Relaxed structures from a DFT study of F on O's site in TiO2 (I41/amd)

They can include metastable forms and reference structures, such as a clean host or a free molecule. Learned potentials proposed many of the starting structures, and made any amorphous part.

A periodic cell (FO107Ti54, charge +1), relaxed in HSE06:
162
Lattice="-3.7593 7.5187 9.5863 -7.5187 3.7593 -9.5863 -13.1577 -1.8797 4.7931" pbc="T T T"
Ti -9.405 3.755 -7.208
O -11.283 3.76 -6.77
O -7.514 3.761 -6.769
O -13.163 3.758 -5.211
O -9.412 3.755 -5.213
Ti -15.049 3.816 -4.803
Ti -11.311 3.776 -4.792
Ti -7.594 3.768 -4.784
O -18.789 1.88 -4.359
O -15.036 1.88 -4.362
O -11.285 1.881 -4.361
O -7.526 1.882 -4.373
O -3.749 1.889 -4.377
O -11.278 5.639 -4.372
O -7.529 5.639 -4.375
O -18.781 3.758 -2.81
O -15.041 3.771 -2.817
O -11.303 3.758 -2.812
O -7.536 3.76 -2.818
O -11.279 7.521 -2.816
Ti -15.037 1.878 -2.512
Ti -18.805 1.878 -2.425
Ti -11.269 1.878 -2.425
Ti -7.512 1.876 -2.414
Ti -3.752 1.877 -2.398
Ti -11.278 5.645 -2.392
Ti -7.519 5.645 -2.394
Ti -15.037 5.653 -2.387
O -9.409 1.879 -1.975
O -5.64 1.876 -1.981
O -16.918 5.65 -1.976
O -13.16 5.65 -1.975
O -9.403 5.64 -1.975
O -16.877 1.88 -1.918
O -13.201 1.88 -1.917
O -18.822 1.881 -0.397
O -11.256 1.879 -0.397
O -7.51 1.877 -0.422
O -3.755 1.874 -0.421
O -18.797 5.633 -0.417
O -15.038 5.638 -0.42
O -11.28 5.631 -0.417
O -7.52 5.637 -0.42
O -11.276 9.401 -0.417
F -15.038 1.879 -0.304
Ti -17.072 1.886 0.025
Ti -13.007 1.882 0.027
Ti -9.329 1.882 0.011
Ti -5.613 1.875 -0.001
Ti -20.68 5.641 -0.001
Ti -16.921 5.638 -0.001
Ti -13.159 5.638 0.001
Ti -9.401 5.635 0
Ti -5.642 5.617 -0.007
Ti -13.157 9.391 -0.003
Ti -9.398 9.385 -0.002
O -13.167 0.008 0.419
O -9.391 0.001 0.421
O -5.637 -0.002 0.419
O -1.882 -0.001 0.421
O -16.907 3.753 0.416
O -13.168 3.752 0.418
O -9.39 3.758 0.42
O -5.635 3.754 0.414
O -16.916 7.517 0.419
O -13.156 7.517 0.419
O -9.4 7.519 0.42
O -16.948 1.881 1.985
O -13.125 1.88 1.988
O -9.389 1.88 1.977
O -5.638 1.879 1.973
O -1.88 1.879 1.976
O -20.681 5.639 1.976
O -16.917 5.636 1.975
O -13.161 5.637 1.977
O -9.401 5.64 1.977
O -5.64 5.635 1.972
O -16.924 9.396 1.975
O -13.161 9.397 1.976
O -9.384 9.401 1.983
Ti -13.16 -0.005 2.399
Ti -9.402 -0.007 2.392
Ti -5.64 -0.005 2.386
Ti -16.912 3.764 2.403
Ti -13.16 3.762 2.404
Ti -9.401 3.761 2.4
Ti -5.638 3.755 2.401
Ti -20.679 7.519 2.393
Ti -16.915 7.519 2.393
Ti -13.157 7.517 2.397
Ti -9.397 7.514 2.4
O -15.034 0.016 2.816
O -11.275 -0.003 2.821
O -7.52 0.008 2.819
O -15.037 3.748 2.815
O -18.8 3.76 2.814
O -11.277 3.765 2.817
O -7.518 3.766 2.817
O -3.759 3.759 2.817
O -22.556 7.522 2.819
O -18.798 7.509 2.817
O -15.04 7.518 2.818
O -11.28 7.52 2.816
O -7.519 7.513 2.816
O -13.156 -0.009 4.378
O -9.397 -0.001 4.378
O -16.916 3.76 4.372
O -13.159 3.762 4.374
O -9.399 3.76 4.375
O -5.638 3.762 4.372
O -20.675 7.519 4.374
O -16.92 7.519 4.374
O -13.162 7.52 4.374
O -9.399 7.527 4.374
Ti -15.027 0.006 4.798
Ti -11.276 0.015 4.794
Ti -15.038 3.756 4.797
Ti -11.278 3.765 4.793
Ti -7.52 3.786 4.788
Ti -3.76 3.768 4.793
Ti -18.799 7.466 4.78
Ti -15.042 7.507 4.79
Ti -11.284 7.516 4.79
Ti -7.522 7.527 4.79
O -15.035 1.879 5.213
O -11.281 1.879 5.213
O -7.517 1.89 5.206
O -18.796 5.631 5.205
O -15.037 5.641 5.214
O -11.277 5.64 5.21
O -7.52 5.646 5.21
O -3.758 5.642 5.214
O -15.038 3.759 6.77
O -11.281 3.761 6.769
O -7.519 3.766 6.767
O -18.799 7.508 6.768
O -15.058 7.522 6.775
O -11.284 7.519 6.768
O -7.516 7.524 6.767
Ti -15.038 1.879 7.194
Ti -11.278 1.884 7.194
Ti -18.796 5.625 7.198
Ti -15.038 5.636 7.193
Ti -11.279 5.638 7.189
Ti -7.518 5.643 7.194
Ti -3.76 5.64 7.191
O -13.157 1.879 7.61
O -16.918 5.633 7.611
O -13.16 5.644 7.609
O -9.399 5.644 7.608
O -5.638 5.643 7.61
O -15.039 1.881 9.166
O -18.797 5.64 9.165
O -15.038 5.645 9.168
O -11.278 5.635 9.164
O -7.519 5.636 9.165
Ti -16.917 5.642 9.586
Ti -13.157 5.638 9.583
Ti -9.4 5.633 9.581
O -13.159 3.76 10.005
O -16.917 5.642 11.562
O -13.155 5.639 11.563

A periodic cell (FO107Ti54, charge +1), relaxed in DD-r2SCAN (16.6% exact exchange):
162
Lattice="-3.7584 7.5168 9.5413 -7.5168 3.7584 -9.5413 -13.1544 -1.8792 4.7706" pbc="T T T"
Ti -9.404 3.753 -7.172
O -11.28 3.758 -6.743
O -7.512 3.759 -6.742
O -13.16 3.756 -5.179
O -9.41 3.754 -5.18
Ti -15.044 3.812 -4.778
Ti -11.307 3.774 -4.768
Ti -7.589 3.766 -4.76
O -7.522 1.881 -4.358
O -3.741 1.889 -4.362
O -11.275 5.637 -4.357
O -7.527 5.637 -4.359
O -18.784 1.879 -4.345
O -15.032 1.88 -4.346
O -11.281 1.88 -4.346
O -18.776 3.757 -2.789
O -15.037 3.769 -2.794
O -11.3 3.757 -2.79
O -7.533 3.759 -2.796
O -11.276 7.519 -2.794
Ti -15.032 1.877 -2.495
Ti -18.8 1.877 -2.411
Ti -11.266 1.878 -2.411
Ti -7.508 1.876 -2.4
Ti -3.75 1.877 -2.385
Ti -11.275 5.643 -2.379
Ti -7.517 5.643 -2.381
Ti -15.033 5.652 -2.374
O -9.406 1.879 -1.971
O -5.637 1.876 -1.977
O -16.913 5.648 -1.972
O -13.156 5.648 -1.971
O -9.4 5.638 -1.971
O -16.874 1.88 -1.914
O -13.196 1.88 -1.913
O -18.817 1.88 -0.387
O -11.253 1.879 -0.387
O -7.507 1.876 -0.412
O -3.754 1.873 -0.41
O -18.792 5.629 -0.407
O -15.034 5.64 -0.41
O -11.277 5.627 -0.406
O -7.518 5.636 -0.41
O -11.273 9.399 -0.407
F -15.034 1.879 -0.301
Ti -17.063 1.886 0.026
Ti -13.007 1.882 0.028
Ti -9.329 1.881 0.012
Ti -5.612 1.874 0.001
Ti -20.674 5.64 0.001
Ti -16.916 5.637 0.001
Ti -13.156 5.636 0.002
Ti -9.398 5.634 0.002
Ti -5.64 5.617 -0.005
Ti -13.154 9.389 -0.001
Ti -9.396 9.384 0
O -13.169 0.008 0.412
O -9.388 0.001 0.414
O -5.636 -0.003 0.411
O -1.881 -0.001 0.414
O -16.897 3.751 0.408
O -13.17 3.75 0.411
O -9.387 3.757 0.413
O -5.633 3.753 0.407
O -16.913 7.515 0.412
O -13.152 7.515 0.412
O -9.398 7.517 0.413
O -16.941 1.88 1.985
O -13.123 1.879 1.987
O -9.387 1.88 1.976
O -5.637 1.878 1.972
O -1.879 1.878 1.976
O -20.676 5.638 1.976
O -16.914 5.635 1.975
O -13.157 5.636 1.976
O -9.399 5.638 1.976
O -5.638 5.633 1.971
O -16.919 9.394 1.975
O -13.157 9.394 1.976
O -9.382 9.398 1.982
Ti -13.157 -0.005 2.39
Ti -9.4 -0.007 2.382
Ti -5.64 -0.006 2.376
Ti -16.907 3.763 2.394
Ti -13.157 3.762 2.394
Ti -9.398 3.76 2.391
Ti -5.637 3.754 2.391
Ti -20.674 7.518 2.384
Ti -16.911 7.517 2.384
Ti -13.153 7.515 2.387
Ti -9.395 7.512 2.39
O -15.03 0.015 2.799
O -11.272 -0.002 2.802
O -7.518 0.007 2.801
O -15.033 3.747 2.798
O -18.795 3.758 2.796
O -11.275 3.764 2.799
O -7.516 3.765 2.798
O -3.758 3.758 2.799
O -22.55 7.52 2.801
O -18.793 7.508 2.799
O -15.036 7.516 2.799
O -11.276 7.518 2.798
O -7.517 7.512 2.798
O -13.152 -0.01 4.366
O -9.395 -0.002 4.366
O -16.912 3.759 4.361
O -13.156 3.761 4.363
O -9.396 3.758 4.363
O -5.637 3.761 4.361
O -20.67 7.518 4.362
O -16.915 7.518 4.361
O -13.158 7.519 4.362
O -9.396 7.526 4.363
Ti -15.023 0.005 4.778
Ti -11.273 0.014 4.773
Ti -15.034 3.756 4.777
Ti -11.276 3.764 4.772
Ti -7.518 3.783 4.767
Ti -3.759 3.766 4.772
Ti -18.794 7.466 4.76
Ti -15.038 7.505 4.769
Ti -11.28 7.515 4.769
Ti -7.519 7.525 4.769
O -15.031 1.879 5.184
O -11.278 1.878 5.184
O -7.515 1.889 5.177
O -18.791 5.629 5.176
O -15.033 5.639 5.184
O -11.273 5.639 5.181
O -7.518 5.644 5.18
O -3.756 5.64 5.184
O -15.034 3.759 6.748
O -11.278 3.76 6.746
O -7.517 3.766 6.744
O -18.794 7.507 6.746
O -11.28 7.518 6.744
O -7.514 7.522 6.744
O -15.054 7.52 6.752
Ti -15.034 1.879 7.162
Ti -11.275 1.883 7.162
Ti -18.791 5.623 7.165
Ti -15.035 5.635 7.161
Ti -11.276 5.637 7.157
Ti -7.516 5.642 7.161
Ti -3.758 5.638 7.159
O -13.154 1.878 7.569
O -16.914 5.632 7.57
O -13.157 5.643 7.568
O -9.396 5.643 7.567
O -5.636 5.642 7.569
O -15.035 1.88 9.132
O -18.792 5.635 9.13
O -15.035 5.645 9.134
O -11.275 5.634 9.129
O -7.517 5.635 9.13
Ti -16.913 5.64 9.542
Ti -13.154 5.637 9.539
Ti -9.398 5.632 9.538
O -13.155 3.759 9.952
O -16.912 5.641 11.516
O -13.151 5.637 11.517

A periodic cell (FO107Ti54, charge +1), relaxed in r2SCAN:
162
Lattice="-3.7774 7.5549 9.5809 -7.5549 3.7774 -9.5809 -13.221 -1.8887 4.7904" pbc="T T T"
Ti -9.451 3.772 -7.202
O -11.337 3.778 -6.774
O -7.55 3.779 -6.773
O -13.227 3.774 -5.196
O -9.458 3.772 -5.198
Ti -15.122 3.832 -4.798
Ti -11.366 3.794 -4.787
Ti -7.629 3.786 -4.78
O -18.879 1.889 -4.366
O -15.108 1.889 -4.368
O -11.338 1.89 -4.367
O -7.56 1.891 -4.38
O -3.76 1.899 -4.384
O -11.331 5.666 -4.378
O -7.564 5.666 -4.381
O -18.871 3.776 -2.796
O -15.114 3.788 -2.801
O -11.358 3.776 -2.798
O -7.572 3.778 -2.803
O -11.334 7.557 -2.802
Ti -15.108 1.886 -2.505
Ti -18.895 1.886 -2.422
Ti -11.322 1.887 -2.421
Ti -7.545 1.885 -2.411
Ti -3.768 1.887 -2.396
Ti -15.108 5.68 -2.384
Ti -11.332 5.671 -2.389
Ti -7.554 5.671 -2.391
O -9.453 1.889 -1.982
O -5.665 1.887 -1.989
O -16.999 5.677 -1.983
O -13.223 5.677 -1.982
O -9.448 5.667 -1.983
O -16.96 1.89 -1.925
O -13.262 1.889 -1.924
O -18.913 1.89 -0.385
O -11.309 1.888 -0.384
O -7.544 1.885 -0.41
O -3.772 1.882 -0.409
O -18.887 5.658 -0.405
O -15.11 5.668 -0.408
O -11.334 5.655 -0.404
O -7.556 5.664 -0.408
O -11.33 9.447 -0.405
F -15.11 1.888 -0.303
Ti -17.149 1.896 0.024
Ti -13.073 1.892 0.026
Ti -9.374 1.891 0.012
Ti -5.639 1.884 0.001
Ti -5.669 5.645 -0.005
Ti -20.779 5.669 0.001
Ti -17.002 5.665 0.001
Ti -13.223 5.665 0.002
Ti -9.446 5.663 0.002
Ti -13.221 9.437 -0.001
Ti -9.444 9.431 0
O -13.235 0.008 0.41
O -9.435 0.001 0.412
O -5.664 -0.003 0.41
O -1.89 -0.001 0.413
O -16.982 3.771 0.407
O -13.237 3.77 0.409
O -9.434 3.776 0.411
O -5.661 3.772 0.406
O -16.998 7.553 0.41
O -13.217 7.553 0.411
O -9.445 7.555 0.411
O -17.024 1.89 1.995
O -13.193 1.889 1.998
O -9.435 1.889 1.988
O -5.666 1.887 1.984
O -1.889 1.888 1.988
O -20.78 5.667 1.988
O -17.001 5.663 1.986
O -13.223 5.664 1.987
O -9.447 5.667 1.988
O -5.667 5.661 1.982
O -17.006 9.442 1.986
O -13.225 9.442 1.988
O -9.429 9.446 1.994
Ti -13.223 -0.005 2.399
Ti -9.448 -0.007 2.392
Ti -5.668 -0.006 2.386
Ti -16.992 3.781 2.403
Ti -13.224 3.779 2.404
Ti -9.446 3.778 2.401
Ti -5.665 3.772 2.401
Ti -9.442 7.55 2.4
Ti -20.778 7.555 2.394
Ti -16.996 7.555 2.394
Ti -13.219 7.552 2.397
O -15.106 0.014 2.807
O -11.33 -0.001 2.81
O -7.556 0.007 2.81
O -18.89 3.777 2.804
O -15.11 3.768 2.806
O -11.332 3.782 2.807
O -7.555 3.784 2.807
O -3.778 3.777 2.807
O -18.888 7.547 2.808
O -22.664 7.558 2.809
O -15.112 7.554 2.808
O -11.334 7.557 2.806
O -7.555 7.55 2.806
O -13.219 -0.01 4.388
O -9.443 -0.003 4.387
O -16.997 3.777 4.382
O -13.222 3.779 4.384
O -9.444 3.776 4.384
O -5.666 3.779 4.382
O -20.774 7.555 4.384
O -17.001 7.556 4.383
O -13.224 7.557 4.384
O -9.444 7.564 4.384
Ti -15.099 0.006 4.798
Ti -11.331 0.015 4.793
Ti -15.11 3.775 4.797
Ti -11.334 3.783 4.792
Ti -7.557 3.804 4.787
Ti -3.779 3.786 4.793
Ti -18.89 7.504 4.78
Ti -15.114 7.544 4.789
Ti -11.337 7.553 4.789
Ti -7.558 7.564 4.789
O -15.107 1.888 5.202
O -11.335 1.888 5.202
O -7.553 1.898 5.196
O -18.885 5.658 5.195
O -15.108 5.667 5.203
O -11.33 5.667 5.198
O -7.556 5.673 5.198
O -3.775 5.668 5.202
O -15.111 3.778 6.779
O -11.336 3.779 6.778
O -7.555 3.785 6.775
O -18.889 7.545 6.779
O -15.131 7.558 6.783
O -11.338 7.556 6.776
O -7.553 7.56 6.775
Ti -15.11 1.888 7.192
Ti -11.331 1.892 7.192
Ti -18.885 5.651 7.195
Ti -15.11 5.663 7.191
Ti -11.332 5.665 7.187
Ti -7.554 5.67 7.191
Ti -3.777 5.667 7.188
O -13.22 1.888 7.597
O -17 5.661 7.598
O -13.223 5.672 7.596
O -9.444 5.672 7.595
O -5.665 5.671 7.597
O -15.111 1.89 9.174
O -18.887 5.662 9.172
O -15.111 5.673 9.175
O -11.332 5.662 9.171
O -7.555 5.663 9.172
Ti -16.999 5.669 9.582
Ti -13.221 5.666 9.579
Ti -9.446 5.66 9.577
O -13.221 3.778 9.991
O -16.997 5.67 11.567
O -13.219 5.666 11.568
